Relaxed point defects in ZrCoBi (F-43m)

Each is one defect in a periodic cell, named by the atoms that it adds and removes. Nearby atoms may have rearranged, and its site needn't be the most stable one. Unless it was free, the lattice is the bulk crystal's, which may come from another functional.

One Co vacancy (Bi36Co35Zr36, charge +1), relaxed in r2SCAN:
107
Lattice="0 -6.1839 12.3678 12.3678 0 6.1839 -6.1839 12.3678 0" pbc="T T T"
Zr 0.009 0.004 0.008
Co -1.537 4.629 1.565
Bi 0.008 0.008 3.082
Zr 3.086 0.007 3.085
Zr 0.006 3.087 3.087
Bi 3.08 3.08 3.081
Zr -3.09 6.18 3.096
Bi 0 6.184 3.091
Zr 3.094 6.183 3.094
Bi -3.095 9.271 3.089
Zr -0.001 9.278 3.096
Co 1.564 -1.535 4.628
Co 4.628 1.529 4.628
Co -1.536 1.565 4.629
Co 1.527 4.629 4.63
Co -1.546 7.731 4.637
Co 4.637 7.727 4.636
Co 1.546 10.824 4.637
Zr 0.001 0 6.185
Bi 3.088 0 6.186
Zr 6.182 -0.004 6.182
Bi 9.273 -0.001 6.183
Zr -3.09 3.094 6.184
Bi 0 3.089 6.189
Zr 3.092 3.092 6.185
Bi 6.181 3.086 6.181
Zr 9.277 3.091 6.184
Bi -3.095 6.183 6.184
Zr -0.003 6.183 6.185
Bi 3.086 6.179 6.182
Zr 6.182 6.179 6.182
Bi 9.275 6.179 6.186
Bi -6.18 9.276 6.181
Zr -3.088 9.278 6.182
Bi -0.001 9.274 6.183
Zr 3.094 9.275 6.181
Bi 6.184 9.268 6.182
Co 4.637 -1.544 7.73
Co 1.546 1.546 7.729
Co 7.733 1.546 7.727
Co -1.548 4.641 7.734
Co 4.635 4.636 7.726
Co -4.636 7.734 7.733
Co 1.545 7.732 7.728
Co 7.732 7.733 7.73
Co 4.648 10.832 7.711
Zr 0.002 -3.091 9.276
Bi 3.09 -3.094 9.272
Zr 6.185 -3.089 9.278
Bi 0.002 -0.001 9.277
Zr 3.096 -0.001 9.28
Bi 6.184 -0.001 9.274
Zr 9.278 0 9.275
Bi -3.096 3.09 9.278
Zr -0.002 3.095 9.281
Bi 3.088 3.092 9.276
Zr 6.181 3.092 9.275
Bi 9.27 3.088 9.273
Zr -3.091 6.184 9.278
Bi -0.003 6.187 9.277
Zr 3.092 6.185 9.275
Bi 6.181 6.181 9.272
Bi 3.093 9.276 9.271
Zr 6.185 9.275 9.275
Co 1.564 -1.553 10.832
Co 7.734 -1.543 10.821
Co -1.546 1.547 10.827
Co 4.637 1.546 10.823
Co -4.655 4.648 10.831
Co 1.542 4.642 10.825
Co 7.731 4.639 10.82
Co 4.641 7.736 10.819
Co -1.555 7.75 10.832
Bi 0.01 -3.105 12.377
Zr 3.087 -3.097 12.375
Bi 6.188 -3.094 12.369
Zr 9.282 -3.089 12.366
Zr 0 0 12.369
Bi 3.09 0.003 12.37
Zr 6.186 0 12.366
Bi 9.278 0.002 12.366
Zr -3.091 3.091 12.369
Bi -0.003 3.092 12.372
Zr 3.093 3.095 12.367
Bi 6.182 3.091 12.365
Bi -3.102 6.192 12.376
Zr 0.002 6.184 12.369
Bi 3.092 6.185 12.366
Zr 6.184 6.184 12.365
Co 7.729 -4.637 13.915
Co 4.63 -1.555 13.896
Co 10.828 -1.544 13.914
Co 1.544 1.544 13.916
Co 7.73 1.548 13.914
Co -1.555 4.649 13.932
Co 4.639 4.64 13.915
Bi 6.186 -6.183 15.457
Zr 6.185 -3.092 15.46
Bi 9.277 -3.097 15.458
Bi 6.183 -0.004 15.455
Zr 9.278 -0.001 15.461
Bi 3.09 3.089 15.458
Zr 6.182 3.092 15.46
Zr 3.097 6.18 15.461
Bi 6.186 6.185 15.455
Co 10.834 -4.655 17.015
Co 7.731 -1.55 17.006

One Co vacancy (Bi36Co35Zr36, charge +2, atomic moments summing to 0.9 μB), relaxed in r2SCAN:
107
Lattice="0 -6.1839 12.3678 12.3678 0 6.1839 -6.1839 12.3678 0" pbc="T T T"
Zr -6.178 12.355 0.01
Co -1.533 4.619 1.563
Bi 0 0.008 3.081
Zr 3.076 0.006 3.077
Zr -0.008 3.087 3.105
Bi 3.078 3.095 3.083
Zr -3.091 6.18 3.097
Bi -0.001 6.188 3.092
Zr 3.093 6.187 3.095
Bi -3.094 9.272 3.088
Zr -0.001 9.28 3.096
Co 1.562 -1.536 4.627
Co 4.621 1.53 4.624
Co -1.541 1.567 4.632
Co 1.524 4.627 4.633
Co -1.546 7.731 4.636
Co 4.635 7.725 4.636
Co 1.545 10.826 4.636
Zr -0.002 -0.003 6.184
Bi 3.084 0 6.182
Zr 6.177 -0.003 6.181
Bi 9.27 -0.003 6.185
Bi -0.005 3.091 6.197
Zr 3.085 3.09 6.189
Bi 6.175 3.088 6.182
Zr 9.267 3.086 6.187
Bi -3.095 6.185 6.186
Zr -0.003 6.183 6.185
Bi 3.084 6.181 6.183
Zr 6.181 6.176 6.182
Bi 9.272 6.182 6.187
Bi -6.179 9.276 6.178
Zr -3.086 9.276 6.178
Bi 0 9.276 6.181
Zr 3.094 9.272 6.177
Bi 6.184 9.262 6.181
Co 4.635 -1.542 7.728
Co 1.542 1.543 7.731
Co 7.729 1.545 7.727
Co -1.55 4.64 7.735
Co 4.633 4.634 7.725
Co -4.635 7.734 7.732
Co 1.545 7.732 7.727
Co 7.733 7.731 7.731
Co 4.648 10.83 7.709
Zr 0.007 -3.095 9.269
Bi 3.093 -3.092 9.267
Zr 6.189 -3.089 9.273
Bi -0.001 0.001 9.276
Zr 3.092 0.001 9.28
Bi 6.181 0.001 9.274
Zr 9.273 -0.002 9.277
Bi -3.099 3.088 9.279
Zr -0.006 3.094 9.287
Bi 3.082 3.093 9.278
Zr 6.174 3.092 9.278
Bi 9.262 3.089 9.277
Zr -3.089 6.181 9.278
Bi -0.002 6.189 9.277
Zr 3.093 6.183 9.275
Bi 6.18 6.182 9.271
Bi 3.095 9.276 9.268
Zr 6.188 9.274 9.274
Co 1.561 -1.559 10.837
Co 7.736 -1.543 10.819
Co -1.547 1.546 10.83
Co 4.634 1.547 10.823
Co -4.657 4.643 10.831
Co 1.539 4.643 10.826
Co 7.729 4.639 10.821
Co 4.643 7.735 10.817
Co -1.551 7.753 10.831
Bi -0.001 -3.087 12.368
Zr 3.104 -3.094 12.366
Bi 6.196 -3.09 12.365
Zr 9.288 -3.091 12.363
Zr 0.001 0.008 12.37
Bi 3.091 0.008 12.37
Zr 6.184 0.001 12.366
Bi 9.277 0.002 12.368
Zr -3.091 3.09 12.369
Bi -0.003 3.094 12.374
Zr 3.091 3.097 12.369
Bi 6.18 3.092 12.367
Zr 9.272 3.095 12.373
Bi -3.103 6.193 12.372
Zr 0.001 6.182 12.368
Bi 3.091 6.187 12.366
Zr 6.184 6.183 12.363
Co 7.731 -4.637 13.916
Co 4.63 -1.559 13.895
Co 10.83 -1.548 13.915
Co 1.543 1.545 13.916
Co 7.728 1.546 13.915
Co 4.637 4.642 13.916
Co -1.558 4.65 13.932
Bi 6.183 -6.181 15.455
Zr 6.185 -3.094 15.459
Bi 9.278 -3.091 15.457
Bi 6.183 -0.003 15.455
Zr 9.277 -0.002 15.463
Bi 3.09 3.09 15.457
Zr 6.18 3.089 15.461
Zr 3.098 6.181 15.462
Bi 6.189 6.183 15.455
Co 10.839 -4.657 17.022
Co 7.73 -1.556 17.008

One Co vacancy (Bi36Co35Zr36, charge +3, atomic moments summing to 2.2 μB), relaxed in r2SCAN:
107
Lattice="0 -6.1839 12.3678 12.3678 0 6.1839 -6.1839 12.3678 0" pbc="T T T"
Zr -6.18 12.363 0.009
Co -1.53 4.615 1.562
Bi -0.002 0.007 3.09
Zr 3.088 -0.005 3.092
Zr -0.026 3.087 3.117
Bi 3.096 3.105 3.101
Zr -3.095 6.179 3.097
Bi -0.003 6.188 3.091
Zr 3.085 6.201 3.101
Bi -3.097 9.267 3.086
Zr -0.001 9.278 3.1
Co 1.565 -1.538 4.626
Co 4.615 1.526 4.617
Co -1.538 1.571 4.628
Co 1.525 4.621 4.627
Co -1.546 7.73 4.635
Co 4.632 7.722 4.633
Co 1.545 10.824 4.636
Zr 0.001 -0.001 6.188
Bi 3.083 -0.002 6.188
Zr 6.179 -0.003 6.18
Bi 9.267 -0.004 6.186
Zr -3.094 3.098 6.186
Bi -0.006 3.09 6.204
Zr 3.084 3.087 6.198
Bi 6.173 3.085 6.184
Zr 9.262 3.082 6.183
Bi -3.094 6.185 6.185
Zr -0.003 6.183 6.186
Bi 3.084 6.18 6.189
Zr 6.179 6.171 6.181
Bi 9.269 6.179 6.186
Bi -6.177 9.276 6.178
Zr -3.085 9.277 6.178
Bi -0.001 9.275 6.184
Zr 3.091 9.273 6.178
Bi 6.181 9.264 6.181
Co 4.639 -1.541 7.726
Co 1.545 1.545 7.733
Co 7.727 1.543 7.725
Co -1.55 4.643 7.738
Co 4.63 4.631 7.724
Co -4.634 7.733 7.731
Co 1.545 7.731 7.727
Co 7.731 7.728 7.729
Co 4.653 10.831 7.708
Zr 0.008 -3.093 9.268
Bi 3.093 -3.091 9.256
Zr 6.188 -3.086 9.274
Bi 0.002 0.002 9.275
Zr 3.095 0.002 9.281
Bi 6.179 0.002 9.274
Zr 9.27 -0.003 9.278
Bi -3.094 3.09 9.277
Zr -0.004 3.096 9.288
Bi 3.082 3.093 9.282
Zr 6.171 3.092 9.279
Bi 9.25 3.085 9.276
Zr -3.091 6.184 9.275
Bi -0.003 6.189 9.278
Zr 3.092 6.183 9.278
Bi 6.176 6.18 9.269
Bi 3.092 9.276 9.27
Zr 6.186 9.271 9.277
Co 1.564 -1.558 10.835
Co 7.735 -1.539 10.822
Co -1.547 1.545 10.833
Co 4.637 1.547 10.827
Co -4.656 4.644 10.836
Co 1.539 4.646 10.831
Co 7.729 4.64 10.819
Co 4.644 7.738 10.816
Co -1.556 7.757 10.834
Zr 3.111 -3.092 12.337
Bi -0.004 -3.086 12.362
Bi 6.204 -3.094 12.366
Zr 9.291 -3.09 12.365
Zr 0.004 0.012 12.363
Bi 3.091 0.011 12.369
Zr 6.19 0.006 12.365
Bi 9.28 0.003 12.368
Zr -3.094 3.087 12.366
Bi -0.001 3.096 12.375
Zr 3.096 3.101 12.369
Bi 6.182 3.095 12.368
Bi -3.092 6.192 12.369
Zr 0.009 6.184 12.365
Bi 3.096 6.19 12.366
Zr 6.185 6.185 12.361
Co 7.733 -4.638 13.918
Co 4.618 -1.569 13.901
Co 10.833 -1.546 13.915
Co 1.543 1.545 13.918
Co 7.729 1.546 13.915
Co 4.639 4.642 13.919
Co -1.562 4.65 13.934
Zr 6.201 -3.101 15.463
Bi 9.285 -3.093 15.454
Bi 6.188 0 15.456
Zr 9.281 -0.004 15.462
Bi 3.091 3.097 15.457
Zr 6.181 3.093 15.46
Bi 0.006 6.184 15.454
Zr 3.102 6.184 15.462
Bi 6.191 6.185 15.454
Co 10.842 -4.659 17.026
Co 7.73 -1.56 17.005

One interstitial Zr atom (Bi36Co36Zr37, charge +4), relaxed in r2SCAN:
109
Lattice="0 -6.1839 12.3678 12.3678 0 6.1839 -6.1839 12.3678 0" pbc="T T T"
Bi -3.091 6.189 0.036
Co 1.544 1.555 1.547
Co -1.533 4.641 1.546
Zr 0.013 3.094 3.046
Bi 0.001 0.003 3.057
Zr 3.098 0.006 3.091
Bi 3.099 3.093 3.087
Zr -3.093 6.19 3.105
Bi -0.008 6.19 3.108
Zr 3.08 6.183 3.091
Bi -3.093 9.275 3.11
Zr -0.007 9.28 3.109
Bi -0.001 12.366 3.091
Co 1.549 -1.541 4.645
Co 4.647 1.561 4.637
Co 1.576 4.671 4.611
Co 4.636 7.734 4.633
Co 1.544 10.825 4.635
Co -1.541 1.549 4.701
Co -1.544 7.74 4.657
Zr 0.112 -0.102 6.081
Bi 0.091 3.192 6.091
Bi 3.134 0.016 6.189
Zr 6.203 0.007 6.18
Bi 9.282 -0.004 6.16
Zr 3.141 3.101 6.179
Bi 6.202 3.091 6.182
Zr 9.288 3.085 6.171
Bi -3.087 6.22 6.199
Zr 0.006 6.239 6.192
Bi 3.096 6.19 6.183
Zr 6.183 6.187 6.185
Zr -3.085 9.289 6.196
Bi 0.002 9.298 6.19
Zr 3.091 9.277 6.181
Bi 6.175 9.274 6.187
Co 4.641 -1.53 7.738
Zr -1.546 1.541 7.727
Co 1.485 1.549 7.729
Co 7.75 1.547 7.722
Co -1.547 4.581 7.735
Co 4.647 4.636 7.721
Co -4.64 7.732 7.744
Co 1.544 7.734 7.726
Co 7.732 7.739 7.739
Co 4.634 10.827 7.728
Zr 9.286 -0.005 9.222
Bi 9.291 3.085 9.241
Zr 0.002 -3.143 9.272
Bi 3.097 -3.078 9.281
Zr 6.185 -3.081 9.277
Zr 3.142 0.003 9.277
Bi 6.201 0.006 9.267
Bi 3.126 3.089 9.268
Zr 6.198 3.093 9.269
Zr -3.096 6.231 9.289
Bi -0.008 6.22 9.275
Zr 3.092 6.185 9.273
Bi 6.179 6.186 9.271
Bi 3.092 9.27 9.266
Zr 6.182 9.274 9.274
Bi 0.092 -0.094 9.37
Bi -3.19 3.185 9.368
Zr 0.101 3.198 9.379
Co 1.572 -1.571 10.848
Co 7.703 -1.576 10.789
Co -1.551 1.545 10.761
Co 4.638 1.533 10.82
Co 1.541 4.633 10.823
Co 7.731 4.638 10.823
Co -1.555 7.732 10.822
Co 4.631 7.722 10.823
Co -4.67 4.666 10.852
Bi 9.186 -0.101 12.271
Zr 9.172 3.197 12.267
Bi 0.004 -3.099 12.353
Zr 3.093 -3.094 12.37
Bi 6.179 -3.101 12.365
Zr 9.27 -3.147 12.356
Zr -0.003 -0.003 12.417
Bi 3.077 -0.006 12.372
Zr 6.139 -0.012 12.365
Zr -3.102 3.096 12.417
Bi -0.02 3.084 12.406
Zr 3.078 3.08 12.374
Bi 6.147 3.075 12.371
Bi -3.096 6.187 12.374
Zr -0.006 6.184 12.373
Bi 3.09 6.163 12.366
Zr 6.178 6.171 12.366
Bi 6.176 9.24 12.369
Co 7.728 -4.646 13.902
Co 4.639 -1.544 13.905
Co 10.825 -1.484 13.911
Co 1.531 1.54 13.915
Co 7.793 1.543 13.912
Co -1.56 4.639 13.922
Co 4.63 4.62 13.914
Bi 9.281 -3.132 15.441
Zr 6.185 -3.099 15.453
Bi 6.148 -0.004 15.454
Bi 3.068 3.084 15.461
Zr 6.131 3.082 15.463
Zr 3.087 6.167 15.452
Bi 6.175 6.164 15.452
Zr 9.172 -0.104 15.565
Co 10.829 -4.639 16.991
Co 7.737 -1.546 17.003
Zr 6.184 6.184 18.54

One Zr vacancy (Bi36Co36Zr35, charge -4), relaxed in r2SCAN:
107
Lattice="0 -6.1839 12.3678 12.3678 0 6.1839 -6.1839 12.3678 0" pbc="T T T"
Co -1.531 4.639 1.527
Co 1.655 1.658 1.651
Bi 0.004 -0.002 2.911
Zr 3.088 0.032 3.082
Bi 6.178 0.005 3.094
Zr 0.035 3.085 3.075
Bi 3.127 3.136 3.13
Zr -3.091 6.185 3.086
Bi 0.001 6.18 3.084
Zr 3.1 6.213 3.104
Bi -3.105 9.285 3.079
Zr -0.002 9.282 3.092
Co 1.54 -1.533 4.633
Co -1.525 1.538 4.617
Co -1.548 7.734 4.636
Co 4.668 1.574 4.658
Co 1.561 4.667 4.657
Co 4.648 7.751 4.657
Co 1.548 10.842 4.652
Zr 0.014 -0.004 6.107
Bi 3.121 0 6.173
Zr 6.254 0.015 6.186
Bi 9.449 0.005 6.182
Zr -3.079 3.085 6.155
Bi 0.014 3.085 6.165
Zr 3.111 3.102 6.2
Bi 6.202 3.126 6.193
Zr 9.291 3.091 6.151
Bi -3.1 6.181 6.185
Zr 0 6.184 6.183
Bi 3.097 6.2 6.199
Zr 6.188 6.259 6.197
Zr -3.098 9.276 6.182
Bi 0.001 9.282 6.184
Zr 3.099 9.292 6.218
Bi 6.183 9.451 6.187
Co 4.638 -1.552 7.738
Co 1.568 1.547 7.721
Co 7.739 1.543 7.721
Co -1.526 4.623 7.702
Co -4.656 7.717 7.731
Co 1.518 7.711 7.747
Co 7.718 7.735 7.723
Co 4.638 4.648 7.752
Co 4.528 10.715 7.839
Bi 0.008 -0.02 9.238
Bi -3.055 3.056 9.23
Zr -0.032 -3.105 9.277
Bi 3.07 -3.111 9.281
Zr 6.155 -3.104 9.283
Zr 3.096 -0.016 9.274
Bi 6.191 -0.003 9.272
Zr 9.288 -0.028 9.26
Zr 0.015 3.074 9.266
Bi 3.101 3.08 9.286
Zr 6.201 3.095 9.28
Bi 9.294 3.085 9.253
Zr -3.108 6.151 9.283
Bi -0.019 6.167 9.281
Zr 3.082 6.168 9.295
Bi 6.181 6.192 9.305
Bi 3.046 9.236 9.309
Zr 6.151 9.285 9.27
Co -4.531 4.528 10.712
Co 1.536 -1.551 10.825
Co 7.702 -1.557 10.834
Co -1.526 1.519 10.794
Co 4.642 1.544 10.825
Co 1.537 4.618 10.822
Co 7.737 4.631 10.821
Co -1.566 7.712 10.832
Co 4.611 7.711 10.851
Bi 9.281 -0.004 12.341
Zr -3.101 3.096 12.334
Bi -0.001 -3.267 12.361
Zr 3.076 -3.103 12.397
Bi 6.157 -3.1 12.37
Zr 9.259 -3.098 12.367
Zr 0.002 -0.069 12.352
Bi -3.09 0.003 12.36
Bi 3.088 -0.009 12.369
Zr 6.185 -0.001 12.369
Bi -0.011 3.061 12.365
Zr 3.09 3.089 12.384
Bi 6.185 3.095 12.375
Bi -3.274 6.178 12.368
Zr -0.077 6.171 12.371
Bi 3.054 6.174 12.386
Zr 6.169 6.182 12.437
Bi 6.177 9.271 12.362
Co 7.697 -4.624 13.907
Co 4.651 -1.516 13.926
Co 10.811 -1.537 13.881
Co 1.554 1.548 13.921
Co 7.744 1.535 13.885
Co -1.551 4.646 13.902
Co 4.641 4.649 13.923
Bi 9.24 -3.057 15.423
Zr 9.283 0 15.441
Zr 6.185 -3.074 15.466
Bi 6.186 0.024 15.465
Bi 3.097 3.112 15.477
Zr 6.213 3.108 15.47
Zr 3.093 6.217 15.474
Bi 6.177 6.183 15.633
Co 10.715 -4.526 16.899
Co 7.723 -1.512 16.993
